Relaxed crystal structures

Rb2VI2Br4 (Fmmm), relaxed in r2SCAN+rVV10:
{"group": "Fmmm", "cell": {"a": 9.972, "b": 11.018, "c": 11.046}, "sites": [["Rb", "8f", 0.25, 0.25, 0.25], ["V", "4a", 0, 0, 0], ["I", "8h", 0, 0.2509, 0], ["Br", "8g", 0.2416, 0, 0], ["Br", "8i", 0, 0, 0.2281]]}

RbV2OTe2 (P4/mmm), relaxed in r2SCAN+rVV10:
{"group": "P4/mmm", "cell": {"a": 4.08, "c": 8.356}, "sites": [["Rb", "1b", 0, 0, 0.5], ["V", "2f", 0, 0.5, 0], ["Te", "2h", 0.5, 0.5, 0.2313], ["O", "1a", 0, 0, 0]]}

RbV2HTe2 (P4/mmm), relaxed in r2SCAN+rVV10:
{"group": "P4/mmm", "cell": {"a": 4.1, "c": 8.284}, "sites": [["Rb", "1b", 0, 0, 0.5], ["V", "2f", 0, 0.5, 0], ["Te", "2h", 0.5, 0.5, 0.2294], ["H", "1a", 0, 0, 0]]}

RbV2HSe2 (P4/mmm), relaxed in r2SCAN+rVV10:
{"group": "P4/mmm", "cell": {"a": 3.938, "c": 7.597}, "sites": [["Rb", "1b", 0, 0, 0.5], ["V", "2f", 0, 0.5, 0], ["Se", "2h", 0.5, 0.5, 0.2267], ["H", "1a", 0, 0, 0]]}

RbV2HS2 (P4/mmm), relaxed in r2SCAN+rVV10:
{"group": "P4/mmm", "cell": {"a": 3.838, "c": 7.243}, "sites": [["Rb", "1b", 0, 0, 0.5], ["V", "2f", 0, 0.5, 0], ["S", "2h", 0.5, 0.5, 0.2211], ["H", "1a", 0, 0, 0]]}

RbV2S2F (P4/mmm), relaxed in r2SCAN+rVV10:
{"group": "P4/mmm", "cell": {"a": 4.067, "c": 7.142}, "sites": [["Rb", "1b", 0, 0, 0.5], ["V", "2f", 0, 0.5, 0], ["S", "2h", 0.5, 0.5, 0.2209], ["F", "1a", 0, 0, 0]]}

Rb2V2OS2 (I4/mmm), relaxed in r2SCAN+rVV10:
{"group": "I4/mmm", "cell": {"a": 4.152, "c": 16.237}, "sites": [["Rb", "4e", 0, 0, 0.1759], ["V", "4c", 0, 0.5, 0], ["S", "4e", 0, 0, 0.4009], ["O", "2a", 0, 0, 0]]}

RbV2NS2 (P4/mmm), relaxed in r2SCAN+rVV10:
{"group": "P4/mmm", "cell": {"a": 3.904, "c": 7.108}, "sites": [["Rb", "1b", 0, 0, 0.5], ["V", "2f", 0, 0.5, 0], ["S", "2h", 0.5, 0.5, 0.2241], ["N", "1a", 0, 0, 0]]}

RbVHSe (P4/mmm), relaxed in r2SCAN+rVV10:
{"group": "P4/mmm", "cell": {"a": 3.891, "c": 11.199}, "sites": [["Rb", "2g", 0, 0, 0.3423], ["V", "2f", 0, 0.5, 0], ["Se", "2h", 0.5, 0.5, 0.1549], ["H", "1a", 0, 0, 0], ["H", "1d", 0.5, 0.5, 0.5]]}

RbV2HS2 (P4/mmm), relaxed in HSE06:
{"group": "P4/mmm", "cell": {"a": 3.897, "c": 7.348}, "sites": [["Rb", "1b", 0, 0, 0.5], ["V", "2f", 0, 0.5, 0], ["S", "2h", 0.5, 0.5, 0.2173], ["H", "1a", 0, 0, 0]]}

RbV2HSe2 (P4/mmm), relaxed in HSE06:
{"group": "P4/mmm", "cell": {"a": 4.002, "c": 7.701}, "sites": [["Rb", "1b", 0, 0, 0.5], ["V", "2f", 0, 0.5, 0], ["Se", "2h", 0.5, 0.5, 0.223], ["H", "1a", 0, 0, 0]]}
